Relaxed structures from a DFT study of these cases:
- an O vacancy with added H near the interface of amorphous HfO2 on amorphous In2O3
- an O vacancy near the interface of amorphous HfO2 on amorphous In2O3

They can include metastable forms and reference structures, such as a clean host or a free molecule. Learned potentials proposed many of the starting structures, and made any amorphous part.

A periodic cell (HHf40In52O157, charge +3), relaxed in r2SCAN:
250
Lattice="11 0 0 0 11 0 0 0 26.2338" pbc="T T T"
O 10.882 9.504 0
Hf 7.725 8.146 0.221
Hf 5.573 5.495 0.309
O 9.529 7.186 0.297
O 5.829 9.49 0.268
O 10.961 4.573 0.384
In 1.79 5.678 0.54
O 3.873 6.448 0.516
O 1.04 0.849 0.578
In 9.823 0.24 0.669
O 7.71 0.895 0.761
O 2.684 3.682 0.993
O 2.759 9.684 1.131
In 5.696 0.366 1.393
In 0.718 2.916 1.41
In 4.289 8.3 1.367
O 3.747 1.283 1.588
O 6.466 7.201 1.603
O 8.65 9.384 1.655
O 9.871 2.007 1.926
In 10.72 8.339 1.877
In 7.887 2.877 2.028
O 1.488 7.221 2.048
O 5.559 4.623 2.088
In 2.087 0.17 2.46
O 6.061 2.038 2.651
In 4.163 3.089 2.667
O 0.914 4.729 2.888
O 0.163 10.197 3.05
O 8.156 4.71 3.154
O 5.572 10.201 3.241
O 1.304 1.956 3.319
In 7.464 9.266 3.31
In 6.296 6.057 3.437
O 4.271 7.48 3.377
In 10.093 5.399 3.582
In 2.343 6.439 3.739
O 10.001 7.508 3.729
In 10.237 1.479 3.97
O 8.203 2.004 4.084
O 3.454 4.536 4.121
O 7.087 7.656 4.457
O 2.617 10.579 4.524
In 6.282 0.977 4.586
O 4.274 2.024 4.636
In 1.549 3.613 4.623
In 4.196 9.074 4.81
O 10.377 3.47 4.904
In 0.712 9.573 5.004
O 7.847 10.464 4.958
O 2.194 8.06 5.202
In 8.099 3.747 5.275
O 6.287 5.11 5.389
O 1.242 5.608 5.516
O 9.146 5.567 5.647
In 8.855 7.588 5.596
O 10.672 0.489 5.739
In 4.734 3.737 5.784
In 3.155 0.893 6.134
O 6.638 2.48 6.202
O 5.044 10.719 6.155
O 1.79 2.638 6.475
O 10.296 8.897 6.478
O 4.522 7.966 6.643
In 8.939 10.571 6.681
In 10.709 4.838 6.825
In 2.527 6.773 6.91
O 4.038 5.237 7.146
In 5.898 6.387 7.14
O 7.49 7.947 7.158
O 4.177 2.348 7.448
In 0.264 1.633 7.568
O 9.751 3.155 7.695
O 1.846 10.986 7.668
In 5.636 9.433 7.834
In 6.007 1.491 7.927
O 1.393 5.096 8.143
O 7.364 10.843 8.103
In 2.813 3.644 8.344
O 10.063 0.121 8.449
O 9.683 6.005 8.426
O 1.513 7.753 8.442
O 7.106 5.233 8.63
In 0.41 9.462 8.584
O 4.683 0.021 9.08
In 8.099 7.276 9.069
O 5.871 7.779 9.112
O 1.445 2.231 9.385
In 8.919 4.013 9.438
In 0.419 6.298 9.527
In 2.683 0.483 9.654
O 6.502 2.398 9.725
O 9.628 8.727 9.674
O 3.972 4.301 9.917
In 8.602 10.967 10.004
In 5.992 4.418 10.184
O 1.374 10.08 10.452
O 9.326 2.013 10.629
O 10.574 4.655 10.59
O 6.698 10.149 10.908
In 5.541 0.916 10.954
O 3.567 7.681 11.088
In 5.678 8.175 11.136
In 0.353 2.77 11.157
O 7.763 7.373 11.203
In 3.326 5.676 11.284
O 3.585 1.374 11.406
O 7.78 4.409 11.388
O 0.632 7.099 11.441
O 5.454 5.799 11.778
In 9.67 8.25 11.765
O 1.912 4.345 11.935
In 1.974 8.733 11.908
O 9.111 10.321 11.974
In 8.329 2.702 12.476
O 6.746 1.339 12.575
H 4.931 4.678 12.724
O 0.94 1.494 12.819
In 0.096 5.448 12.761
In 7.443 6.013 12.828
O 10.274 3.588 13.028
In 2.966 2.519 13.064
O 5.97 8.719 13.158
O 0.219 8.975 13.244
In 7.284 10.385 13.187
O 9.404 6.788 13.331
O 4.42 4.123 13.404
In 10.445 10.903 13.446
O 3.264 9.114 13.516
O 9.237 1.521 14.053
O 7.291 3.624 14.337
O 1.691 3.733 14.411
O 3.729 1.13 14.606
O 6.189 6.216 14.598
O 0.715 6.312 14.649
O 8.898 9.421 14.595
Hf 0.146 2.537 14.675
Hf 4.776 8.24 14.739
In 2.357 10.496 14.77
Hf 5.516 4.232 15.143
Hf 10.492 8.001 15.081
O 6.94 0.339 15.168
O 0.547 0.459 15.206
Hf 2.276 5.354 15.567
O 1.301 8.784 15.62
Hf 8.034 2.155 15.683
O 9.747 3.548 15.737
O 3.47 7.007 15.83
O 6.44 8.554 15.823
O 3.673 3.885 16.028
O 3.99 9.714 16.044
Hf 5.009 0.637 16.209
O 9.12 6.447 16.174
O 5.996 2.545 16.374
Hf 8.135 10.003 16.49
O 9.218 0.763 16.616
Hf 7.189 6.846 16.599
O 0.963 2.378 16.68
O 5.854 5.271 16.883
O 10.06 9.165 16.858
Hf 9.437 4.699 17.327
Hf 2.348 8.478 17.282
O 1.702 5.011 17.36
Hf 0.159 0.721 17.463
O 6.314 10.716 17.512
O 3.698 1.125 17.632
O 8.141 3.16 17.572
Hf 2.651 3.021 17.724
O 7.867 8.318 17.821
O 1.575 10.3 17.833
O 0.781 7.436 18.058
Hf 6.396 3.9 18.219
O 7.761 5.576 18.353
O 4.498 3.383 18.602
O 10.657 4.448 18.812
O 8.577 10.322 18.808
Hf 10.036 8.584 18.867
O 1.554 1.58 19.001
O 10.125 1.554 19.051
O 3.263 8.982 19.083
Hf 6.636 9.643 19.145
O 5.88 7.794 19.335
Hf 2.989 0.068 19.403
Hf 1.256 5.81 19.39
O 3.197 6.247 19.521
O 2.182 3.851 19.617
O 9.087 7.23 19.949
O 5.001 10.628 19.961
Hf 0.277 2.901 20.154
O 6.174 4.464 20.191
O 10.597 9.92 20.242
Hf 7.189 6.416 20.295
Hf 8.979 0.583 20.431
Hf 4.061 7.655 20.485
O 7.23 1.801 20.564
Hf 4.139 3.61 20.57
O 0.52 7.433 20.568
O 3.726 1.648 20.783
O 7.257 10.231 21.049
O 0.352 4.897 21.177
O 2.01 10.688 21.212
O 8.495 5.11 21.307
O 9.615 2.466 21.358
O 5.5 6.69 21.522
Hf 5.678 0.741 21.569
Hf 0.898 9.068 21.745
Hf 7.498 3.474 21.861
Hf 9.951 6.507 21.86
O 1.141 2.436 21.98
O 3.243 4.709 21.974
O 7.829 7.565 22.027
O 2.81 8.033 22.019
O 5.412 2.811 22.184
O 9.363 0.102 22.371
O 10.046 8.506 22.633
O 4.288 10.911 22.743
Hf 2.509 1.039 22.829
Hf 8.085 9.545 22.897
Hf 1.365 4.419 23.02
O 6.485 4.789 23.183
O 0.713 6.458 23.16
Hf 10.26 1.751 23.311
Hf 6.492 6.812 23.413
O 6.817 0.323 23.498
O 8.256 2.794 23.555
Hf 4.474 4.382 23.627
O 6.184 8.84 23.643
O 0.843 0.568 23.822
O 3.011 2.812 23.803
O 1.191 9.023 23.821
O 9.28 6.263 23.908
O 10.801 3.626 23.99
O 4.585 6.419 23.997
Hf 2.643 7.298 24.011
O 2.521 5.214 24.507
Hf 5.041 10.293 24.554
Hf 10.489 7.869 24.698
O 8.599 8.999 24.798
O 3.152 0.426 24.872
O 3.54 8.902 24.938
O 9.369 1.091 25.035
Hf 7.442 1.755 25.115
In 9.398 4.685 25.28
O 6.934 6.541 25.418
O 4.985 3.87 25.518
O 5.491 1.127 25.573
O 1.282 7.349 25.593
Hf 1.783 10.097 25.56
In 3.53 2.246 25.875
O 7.829 3.594 26.191

A periodic cell (HHf40In52O157, charge +3), relaxed in r2SCAN:
250
Lattice="11 0 0 0 11 0 0 0 26.2338" pbc="T T T"
Hf 7.709 8.109 0.215
Hf 5.714 5.394 0.322
O 9.53 7.153 0.263
O 5.786 9.413 0.287
O 10.969 4.563 0.391
In 1.841 5.634 0.474
O 3.978 6.338 0.45
O 1.01 0.84 0.556
In 9.791 0.221 0.662
O 7.686 0.895 0.744
O 2.688 3.654 0.966
O 2.725 9.706 1.072
In 4.141 8.223 1.263
In 5.682 0.308 1.402
In 0.717 2.896 1.393
O 3.746 1.266 1.582
O 6.618 7.025 1.568
O 8.654 9.375 1.621
In 10.779 8.296 1.835
O 9.858 1.991 1.923
In 7.873 2.86 2.049
O 1.616 7.221 1.97
O 5.601 4.543 2.112
In 2.083 0.157 2.442
O 6.072 1.972 2.659
In 4.184 3.047 2.682
O 0.963 4.736 2.884
O 0.205 10.133 3.023
O 8.18 4.682 3.173
O 1.308 1.947 3.291
O 4.323 7.459 3.296
In 7.505 9.262 3.299
O 5.612 10.188 3.27
In 6.307 6.035 3.436
In 10.119 5.354 3.571
In 2.377 6.407 3.705
O 10.065 7.461 3.683
In 10.247 1.485 3.971
O 8.217 2.003 4.106
O 3.493 4.521 4.123
O 7.134 7.641 4.431
O 2.664 10.565 4.497
In 6.314 0.957 4.601
In 1.587 3.591 4.618
O 4.306 2.019 4.652
In 4.249 9.053 4.76
O 10.411 3.47 4.886
O 7.908 10.45 4.942
In 0.776 9.555 4.985
O 2.263 8.029 5.16
In 8.121 3.75 5.294
O 6.311 5.099 5.384
O 1.301 5.593 5.514
In 8.908 7.577 5.556
O 10.72 0.466 5.707
O 9.192 5.558 5.671
In 4.752 3.725 5.814
In 3.196 0.873 6.129
O 5.093 10.713 6.145
O 6.66 2.48 6.213
O 1.839 2.585 6.436
O 10.357 8.868 6.448
O 4.595 7.942 6.592
In 8.997 10.548 6.663
In 10.781 4.838 6.823
In 2.614 6.738 6.883
In 5.97 6.374 7.141
O 7.571 7.935 7.145
O 4.119 5.216 7.207
In 0.332 1.609 7.546
O 4.2 2.337 7.486
O 1.887 10.919 7.633
O 9.83 3.147 7.681
In 5.702 9.402 7.806
In 6.045 1.465 7.921
O 1.486 5.028 8.12
O 7.415 10.82 8.079
O 10.128 0.096 8.415
O 1.58 7.716 8.399
In 2.929 3.639 8.498
O 9.803 5.987 8.488
O 7.194 5.219 8.586
In 0.441 9.404 8.551
O 4.725 10.964 9.037
In 8.176 7.256 9.058
O 5.933 7.748 9.088
O 1.516 2.159 9.377
In 9.04 4.033 9.412
In 0.604 6.237 9.539
In 2.718 0.373 9.608
O 6.495 2.365 9.729
O 9.649 8.759 9.663
In 8.655 10.874 9.972
O 4.044 4.322 10.087
In 6.074 4.422 10.151
O 1.434 9.959 10.433
O 9.38 1.93 10.576
O 10.755 4.585 10.59
In 5.559 0.845 10.907
O 6.739 10.092 10.891
In 0.379 2.655 11.131
In 5.731 8.04 11.135
O 7.852 7.328 11.194
O 3.625 7.48 11.2
O 7.931 4.361 11.27
O 3.587 1.19 11.396
O 0.619 7.058 11.448
In 3.596 5.49 11.79
O 5.7 5.795 11.785
In 9.71 8.213 11.765
In 2.037 8.615 11.897
O 2.07 4.045 12.007
O 9.128 10.273 11.984
In 8.341 2.628 12.357
O 6.72 1.334 12.543
In 0.08 5.375 12.717
O 0.848 1.384 12.821
In 7.557 5.878 12.831
In 2.808 2.268 13.024
O 10.265 3.526 12.992
O 5.928 8.778 13.144
In 7.284 10.387 13.152
O 9.441 6.739 13.341
O 0.255 8.925 13.306
In 10.413 10.834 13.49
O 3.192 8.927 13.599
O 9.169 1.502 14.007
O 3.892 5.524 14.001
O 7.127 3.759 14.163
O 3.632 1.09 14.543
O 1.596 3.638 14.463
O 0.742 6.316 14.544
O 8.903 9.401 14.619
Hf 0.042 2.47 14.704
O 6.369 6.355 14.65
Hf 4.829 8.195 14.684
In 2.333 10.342 14.863
Hf 5.39 4.48 15.035
O 6.904 0.38 15.117
Hf 10.528 7.974 15.094
O 0.538 0.382 15.228
Hf 2.281 5.293 15.365
Hf 7.924 2.235 15.581
O 9.634 3.608 15.63
O 1.363 8.619 15.766
O 6.442 8.614 15.843
O 4.115 9.77 15.899
O 3.657 3.837 16.001
Hf 4.96 0.675 16.15
O 9.184 6.509 16.175
O 5.938 2.647 16.254
O 3.542 7.05 16.317
Hf 8.1 10.094 16.464
O 9.144 0.881 16.553
Hf 7.23 6.908 16.557
O 0.812 2.343 16.697
O 5.731 5.388 16.829
H 4.106 6.527 16.917
O 10.096 9.414 16.891
O 1.651 5.003 17.246
Hf 9.409 4.705 17.274
Hf 0.057 0.633 17.463
O 8.065 3.204 17.497
O 6.279 10.802 17.475
O 3.612 1.125 17.559
Hf 2.192 8.335 17.569
Hf 2.545 3.069 17.652
O 7.919 8.385 17.79
O 1.5 10.242 17.956
Hf 6.3 3.932 18.103
O 0.496 7.385 18.069
O 7.707 5.603 18.259
O 4.426 3.371 18.563
O 10.591 4.41 18.78
Hf 9.89 8.635 18.833
O 8.484 10.412 18.796
O 1.524 1.625 18.989
O 10.089 1.528 19.059
O 2.971 6.578 19.149
O 3.345 9.108 19.107
Hf 6.562 9.719 19.114
O 5.86 7.839 19.275
Hf 2.964 0.145 19.379
Hf 1.121 5.781 19.354
O 2.158 3.928 19.578
O 9.038 7.217 19.925
O 5.01 10.782 19.916
Hf 0.241 2.883 20.139
O 6.141 4.449 20.101
Hf 7.152 6.41 20.239
O 10.481 9.91 20.258
Hf 4.005 7.662 20.412
Hf 8.935 0.592 20.452
Hf 4.116 3.579 20.54
O 7.208 1.806 20.597
O 0.493 7.413 20.586
O 3.645 1.664 20.825
O 7.21 10.225 21.05
O 0.288 4.879 21.15
O 1.942 10.704 21.185
O 8.451 5.111 21.259
O 9.588 2.465 21.36
O 5.442 6.676 21.413
Hf 5.664 0.756 21.593
Hf 0.837 9.078 21.709
Hf 9.905 6.506 21.841
Hf 7.469 3.486 21.851
O 3.218 4.743 21.891
O 2.78 8.049 21.943
O 1.104 2.441 21.964
O 7.778 7.553 22.003
O 5.385 2.824 22.162
O 9.321 0.108 22.399
O 10.002 8.496 22.617
O 4.257 10.89 22.728
Hf 2.481 1.037 22.798
Hf 8.058 9.535 22.889
Hf 1.336 4.411 22.983
O 6.434 4.817 23.129
O 0.707 6.451 23.116
Hf 10.228 1.763 23.315
Hf 6.402 6.836 23.355
O 6.786 0.343 23.51
O 8.217 2.824 23.559
Hf 4.429 4.399 23.593
O 6.145 8.862 23.608
O 0.813 0.579 23.821
O 2.988 2.823 23.752
O 1.157 9.027 23.782
O 9.295 6.242 23.889
O 4.498 6.455 23.854
Hf 2.591 7.304 23.945
O 10.786 3.638 23.984
O 2.504 5.205 24.47
Hf 5.004 10.284 24.549
Hf 10.464 7.858 24.677
O 3.132 0.443 24.84
O 8.576 8.986 24.782
O 3.495 8.897 24.916
O 9.34 1.137 25.049
Hf 7.401 1.771 25.114
In 9.396 4.702 25.3
O 6.891 6.561 25.331
O 5.006 3.841 25.452
Hf 1.736 10.13 25.512
O 5.468 1.09 25.591
O 1.264 7.319 25.559
In 3.543 2.243 25.854
O 7.758 3.666 26.215
O 10.863 9.489 26.207

A periodic cell (HHf40In52O157, charge +3), relaxed in r2SCAN:
250
Lattice="11 0 0 0 11 0 0 0 26.2338" pbc="T T T"
O 7.739 3.724 0.033
O 10.866 9.51 0.011
O 9.536 7.183 0.305
Hf 7.712 8.131 0.251
O 5.788 9.411 0.317
O 10.98 4.567 0.414
Hf 5.777 5.37 0.357
O 4.028 6.325 0.446
In 1.864 5.635 0.48
O 1.016 0.841 0.573
In 9.779 0.234 0.659
O 7.681 0.922 0.746
O 2.708 3.659 0.983
O 2.739 9.693 1.099
In 4.151 8.201 1.289
In 5.691 0.296 1.431
In 0.733 2.894 1.408
O 3.752 1.257 1.6
O 6.665 7.001 1.604
O 8.643 9.403 1.646
O 9.871 1.986 1.931
In 10.79 8.291 1.861
O 1.639 7.212 1.988
In 7.881 2.839 2.076
O 5.607 4.52 2.141
In 2.101 0.141 2.468
O 6.084 1.95 2.694
In 4.196 3.021 2.706
O 0.983 4.719 2.894
O 0.218 10.118 3.047
O 8.19 4.645 3.193
O 1.325 1.927 3.297
O 4.337 7.428 3.316
In 7.506 9.212 3.324
O 5.62 10.157 3.289
In 6.343 5.985 3.469
In 10.126 5.328 3.564
In 2.398 6.377 3.717
O 10.047 7.439 3.687
In 10.268 1.441 3.967
O 8.237 1.952 4.123
O 3.512 4.482 4.142
O 7.121 7.605 4.47
O 2.678 10.523 4.503
In 6.327 0.907 4.621
In 1.607 3.56 4.626
O 4.314 1.964 4.666
In 4.265 9.008 4.792
O 10.436 3.435 4.867
In 0.788 9.52 5.006
O 7.908 10.399 4.966
O 2.274 7.997 5.182
In 8.159 3.677 5.339
O 6.341 5.029 5.411
O 1.317 5.564 5.508
In 8.902 7.53 5.584
O 10.726 0.418 5.704
O 9.203 5.515 5.65
In 4.783 3.657 5.826
In 3.205 0.814 6.139
O 6.678 2.402 6.245
O 5.103 10.646 6.172
O 1.845 2.542 6.446
O 10.355 8.82 6.461
O 4.589 7.876 6.633
In 8.997 10.509 6.678
In 10.793 4.799 6.793
In 2.614 6.69 6.898
O 4.11 5.149 7.187
In 5.957 6.295 7.163
O 7.54 7.857 7.165
In 0.326 1.546 7.533
O 4.214 2.259 7.489
O 9.78 3.082 7.572
O 1.887 10.848 7.612
In 6.035 1.347 7.931
In 5.695 9.309 7.857
O 1.477 4.961 8.1
O 7.415 10.716 8.111
O 10.13 0.039 8.409
In 2.902 3.553 8.44
O 9.8 5.973 8.419
O 1.569 7.635 8.427
In 0.433 9.333 8.537
O 7.183 5.123 8.592
O 4.716 10.867 9.049
In 8.177 7.197 9.061
O 5.935 7.655 9.159
O 1.508 2.089 9.345
In 9.012 3.976 9.293
In 0.582 6.126 9.54
In 2.706 0.297 9.601
O 6.494 2.223 9.748
O 9.616 8.747 9.67
O 4.082 4.272 9.977
In 8.643 10.771 10.001
In 6.077 4.274 10.151
O 1.433 9.863 10.403
O 10.655 4.471 10.474
O 9.418 1.759 10.561
O 6.704 9.992 10.94
In 5.525 0.747 10.953
In 0.377 2.604 11.101
O 7.913 4.164 11.171
O 7.95 7.185 11.188
In 5.764 7.943 11.221
O 3.551 1.116 11.372
O 0.584 6.97 11.431
O 3.631 7.302 11.391
In 3.635 5.254 11.731
In 9.732 8.172 11.749
O 1.915 4.105 11.82
O 5.804 5.794 11.907
In 2.016 8.525 11.879
O 9.037 10.21 12.099
In 8.375 2.451 12.27
O 6.7 1.258 12.6
In 7.809 5.607 12.694
In 0.292 5.273 12.751
O 0.904 1.433 12.853
O 10.198 3.555 12.94
In 2.917 2.317 13
O 4.423 3.729 13.131
O 5.891 8.672 13.228
O 0.185 8.893 13.202
In 7.204 10.303 13.238
H 5.129 6.107 13.296
O 9.472 6.671 13.391
O 3.124 9.107 13.532
In 10.362 10.797 13.585
O 9.196 1.536 14.002
O 7.268 3.937 14.141
O 4.665 6.149 14.2
O 1.572 3.859 14.364
O 0.845 6.369 14.518
O 3.649 1.067 14.611
Hf 0.106 2.572 14.661
Hf 4.576 8.218 14.758
In 2.228 10.486 14.768
Hf 5.309 4.15 14.865
O 9.014 9.405 14.88
Hf 10.438 7.819 14.981
O 6.963 0.375 15.197
O 0.487 0.506 15.23
Hf 7.976 2.328 15.52
O 9.685 3.691 15.63
Hf 2.315 5.439 15.578
O 1.039 8.825 15.691
O 6.282 8.252 15.806
O 3.615 3.919 15.969
O 3.852 9.754 16.038
O 5.921 2.591 16.145
O 3.281 7.17 16.11
Hf 4.952 0.632 16.175
O 9.158 6.605 16.354
O 9.202 1.086 16.545
O 6.041 5.354 16.518
O 0.928 2.461 16.632
Hf 8.235 10.326 16.644
Hf 7.16 7.095 17.064
Hf 9.39 4.745 17.292
O 1.671 5.065 17.349
Hf 2.281 8.573 17.265
O 8.016 3.244 17.442
O 10.184 9.902 17.376
O 6.125 10.509 17.404
Hf 0.122 0.752 17.505
O 3.757 1.235 17.651
Hf 2.572 3.068 17.702
O 1.704 10.471 17.793
O 8.167 8.614 17.91
Hf 6.298 4.061 18.026
O 0.723 7.485 18.07
O 7.748 5.552 18.422
O 4.431 3.563 18.516
O 10.612 4.481 18.782
O 8.131 10.896 18.78
O 6.075 7.662 18.927
Hf 10.137 8.578 18.933
O 1.536 1.658 18.992
O 3.257 9.044 19.042
O 10.107 1.608 19.097
Hf 6.572 9.702 19.157
Hf 2.985 0.149 19.366
Hf 1.218 5.842 19.371
O 2.142 3.907 19.603
O 3.141 6.304 19.56
O 9.031 7.267 19.979
O 4.96 10.599 20.021
O 6.118 4.516 20.135
Hf 0.239 2.962 20.155
Hf 7.181 6.415 20.35
O 10.415 9.984 20.292
Hf 8.904 0.684 20.454
Hf 4.135 3.674 20.518
O 0.469 7.546 20.548
Hf 3.94 7.781 20.461
O 3.757 1.703 20.733
O 7.169 1.857 20.675
O 7.219 10.221 21.099
O 0.322 4.959 21.154
O 1.947 10.766 21.171
O 8.508 5.121 21.299
O 9.577 2.531 21.397
O 5.525 7.051 21.379
Hf 5.652 0.78 21.613
Hf 0.826 9.173 21.767
Hf 7.454 3.533 21.883
O 3.22 4.734 21.936
Hf 9.921 6.549 21.876
O 1.123 2.496 21.965
O 2.727 8.137 21.97
O 7.848 7.541 22.116
O 5.362 2.872 22.225
O 9.306 0.168 22.43
O 10.016 8.552 22.662
Hf 2.472 1.096 22.82
O 4.234 10.951 22.763
Hf 8.089 9.585 22.913
Hf 1.351 4.454 22.995
O 6.397 4.954 23.017
O 0.75 6.51 23.095
Hf 10.221 1.81 23.328
Hf 6.362 6.946 23.405
O 6.771 0.429 23.529
O 8.198 2.938 23.621
Hf 4.437 4.427 23.595
O 6.16 8.955 23.636
O 0.802 0.609 23.792
O 2.981 2.853 23.795
O 4.457 6.508 23.78
O 1.156 9.07 23.831
O 9.372 6.262 23.944
O 10.806 3.671 23.998
Hf 2.57 7.34 23.969
O 2.506 5.239 24.499
Hf 4.987 10.332 24.575
Hf 10.462 7.895 24.722
O 8.578 9.02 24.824
O 3.108 0.476 24.87
O 3.503 8.928 24.934
O 9.329 1.197 25.062
Hf 7.379 1.814 25.126
In 9.408 4.699 25.321
O 6.882 6.593 25.343
O 5.057 3.855 25.438
O 5.457 1.109 25.631
O 1.263 7.338 25.59
Hf 1.748 10.148 25.563
In 3.56 2.269 25.873

A periodic cell (HHf40In52O157, charge +3), relaxed in r2SCAN:
250
Lattice="11 0 0 0 11 0 0 0 26.2338" pbc="T T T"
O 10.873 9.494 -0.002
Hf 7.727 8.125 0.226
Hf 5.679 5.42 0.333
O 9.536 7.166 0.28
O 5.81 9.449 0.294
O 10.974 4.554 0.392
In 1.831 5.641 0.475
O 3.954 6.366 0.483
O 1.024 0.833 0.589
In 9.808 0.231 0.665
O 7.698 0.9 0.757
O 2.688 3.654 0.997
O 2.738 9.669 1.121
In 4.228 8.242 1.301
In 5.692 0.326 1.413
In 0.715 2.896 1.431
O 3.746 1.257 1.601
O 6.562 7.101 1.597
O 8.656 9.375 1.657
In 10.756 8.298 1.86
O 9.866 1.978 1.956
In 7.881 2.85 2.046
O 1.546 7.178 2.006
O 5.586 4.574 2.126
In 2.084 0.143 2.466
O 6.062 1.993 2.674
In 4.173 3.058 2.685
O 0.928 4.688 2.907
O 0.195 10.134 3.069
O 8.164 4.676 3.177
O 1.295 1.913 3.337
O 4.306 7.46 3.335
In 7.505 9.257 3.338
O 5.605 10.189 3.296
In 6.294 6.054 3.455
In 10.107 5.349 3.591
In 2.36 6.397 3.724
O 10.052 7.462 3.721
In 10.229 1.441 4.011
O 8.198 1.981 4.111
O 3.465 4.522 4.131
O 7.136 7.636 4.476
O 2.647 10.55 4.545
In 6.294 0.961 4.616
In 1.566 3.569 4.637
O 4.267 2.028 4.667
In 4.233 9.053 4.79
O 10.387 3.422 4.924
In 0.754 9.525 5.018
O 7.883 10.445 4.99
O 2.249 8.008 5.193
In 8.088 3.738 5.279
O 6.289 5.127 5.414
O 1.257 5.566 5.527
In 8.915 7.534 5.598
O 9.183 5.518 5.656
O 10.662 0.421 5.778
In 4.728 3.748 5.813
In 3.151 0.894 6.149
O 6.611 2.504 6.212
O 5.074 10.774 6.209
O 1.769 2.59 6.486
O 10.379 8.819 6.508
O 4.608 7.984 6.621
In 8.955 10.447 6.729
In 10.746 4.736 6.834
In 2.533 6.715 6.909
O 4.058 5.238 7.189
In 5.924 6.398 7.172
O 7.626 7.989 7.205
O 4.145 2.375 7.508
In 0.261 1.544 7.591
O 9.767 3.058 7.727
O 1.848 10.94 7.679
In 5.968 1.471 7.903
In 5.667 9.432 7.85
O 7.377 10.878 8.107
O 1.38 5.066 8.184
O 9.69 5.859 8.4
In 2.829 3.669 8.46
O 1.653 7.713 8.479
O 10.057 10.957 8.549
O 7.081 5.232 8.649
In 0.5 9.388 8.608
In 8.168 7.19 9.086
O 5.948 7.783 9.116
O 4.677 10.992 9.086
O 1.441 2.185 9.383
In 8.981 4.037 9.432
In 0.418 6.351 9.566
In 2.683 0.448 9.659
O 6.485 2.347 9.728
O 10.07 8.17 9.789
In 8.499 0.216 10.002
O 3.982 4.453 10.019
In 5.991 4.379 10.203
O 1.446 10.001 10.471
O 9.332 2.086 10.607
O 10.616 4.708 10.656
O 6.741 10.186 10.874
In 5.496 0.883 10.958
In 0.36 2.762 11.147
O 7.794 7.393 11.22
In 5.767 8.22 11.155
O 7.821 4.416 11.306
O 3.772 7.628 11.283
O 3.561 1.314 11.424
In 3.202 5.647 11.529
O 1.25 6.727 11.555
In 9.621 8.319 11.815
O 1.999 3.974 11.905
O 5.657 5.807 11.918
In 2.085 8.679 11.925
O 9.133 10.381 11.89
O 6.737 1.371 12.531
In 8.311 2.732 12.461
H 5.111 5.649 12.734
O 0.862 1.451 12.832
In 0.163 5.39 12.819
In 7.616 5.941 12.869
O 10.229 3.588 13.024
In 2.838 2.427 13.08
O 5.973 8.847 13.173
O 0.221 8.924 13.161
In 7.311 10.457 13.2
O 9.512 6.776 13.295
In 10.448 10.888 13.437
O 3.26 9.21 13.552
O 3.955 5.176 13.775
O 9.179 1.523 14.026
O 7.172 3.722 14.199
O 1.58 3.756 14.425
O 3.702 1.206 14.582
O 6.375 6.337 14.614
O 8.926 9.46 14.556
Hf 0.066 2.541 14.701
O 0.76 6.347 14.666
Hf 4.768 8.341 14.744
In 2.34 10.556 14.82
Hf 5.424 4.426 15.051
Hf 10.527 8.011 15.092
O 6.922 0.398 15.152
O 0.506 0.474 15.216
Hf 2.415 5.399 15.418
Hf 7.974 2.23 15.649
O 1.294 8.825 15.594
O 9.647 3.621 15.672
O 6.434 8.652 15.847
O 3.48 7.151 15.93
O 3.674 3.828 16.001
O 4.011 9.826 16.02
Hf 5.004 0.729 16.214
O 9.148 6.523 16.164
O 5.976 2.641 16.303
Hf 8.13 10.079 16.48
O 9.174 0.86 16.589
Hf 7.19 6.919 16.565
O 0.874 2.411 16.688
O 5.798 5.354 16.81
O 10.075 9.291 16.851
Hf 9.408 4.747 17.302
O 1.809 5.067 17.294
Hf 2.337 8.469 17.272
Hf 0.117 0.725 17.475
O 8.099 3.216 17.55
O 6.316 10.815 17.513
O 3.683 1.173 17.623
Hf 2.599 3.097 17.674
O 7.902 8.388 17.797
O 1.586 10.343 17.793
O 0.737 7.465 18.013
Hf 6.336 3.966 18.141
O 7.722 5.633 18.292
O 4.46 3.43 18.569
O 10.665 4.475 18.746
Hf 10.009 8.618 18.839
O 8.562 10.388 18.795
O 1.523 1.608 18.988
O 3.249 9.017 19.047
O 10.092 1.592 19.052
Hf 6.627 9.692 19.126
Hf 1.257 5.832 19.327
O 5.886 7.833 19.288
Hf 2.967 0.106 19.366
O 3.185 6.298 19.495
O 2.162 3.884 19.598
O 9.063 7.258 19.926
O 4.983 10.64 19.956
Hf 0.261 2.93 20.138
O 6.166 4.479 20.141
O 10.582 9.945 20.218
Hf 7.174 6.437 20.269
Hf 8.963 0.613 20.437
Hf 4.057 7.706 20.447
Hf 4.127 3.628 20.541
O 0.506 7.453 20.528
O 7.22 1.809 20.583
O 3.72 1.668 20.762
O 7.245 10.24 21.043
O 0.329 4.914 21.142
O 1.993 10.714 21.193
O 8.483 5.127 21.271
O 9.602 2.491 21.363
O 5.491 6.724 21.471
Hf 5.657 0.76 21.56
Hf 0.886 9.085 21.713
Hf 7.485 3.496 21.85
Hf 9.943 6.522 21.827
O 1.129 2.456 21.962
O 3.227 4.712 21.954
O 7.819 7.569 22.025
O 2.803 8.074 21.981
O 5.399 2.834 22.166
O 9.351 0.118 22.377
O 10.038 8.518 22.61
O 4.275 10.93 22.747
Hf 2.489 1.052 22.817
Hf 8.079 9.554 22.891
Hf 1.352 4.433 22.987
O 0.733 6.481 23.108
O 6.463 4.819 23.151
Hf 10.242 1.776 23.312
Hf 6.442 6.84 23.383
O 6.806 0.346 23.509
O 8.231 2.825 23.56
Hf 4.457 4.39 23.611
O 6.169 8.867 23.625
O 0.826 0.596 23.822
O 3.009 2.814 23.794
O 1.181 9.043 23.802
O 9.32 6.259 23.895
O 4.535 6.444 23.904
O 10.796 3.649 23.979
Hf 2.623 7.312 23.964
O 2.506 5.217 24.493
Hf 5.024 10.302 24.551
Hf 10.483 7.874 24.676
O 8.594 8.995 24.789
O 3.136 0.429 24.87
O 3.528 8.899 24.938
O 9.353 1.129 25.046
Hf 7.419 1.771 25.111
In 9.405 4.703 25.295
O 6.914 6.558 25.375
O 5.001 3.853 25.49
O 5.48 1.107 25.596
O 1.279 7.343 25.57
Hf 1.766 10.102 25.55
In 3.537 2.239 25.874
O 7.787 3.648 26.217
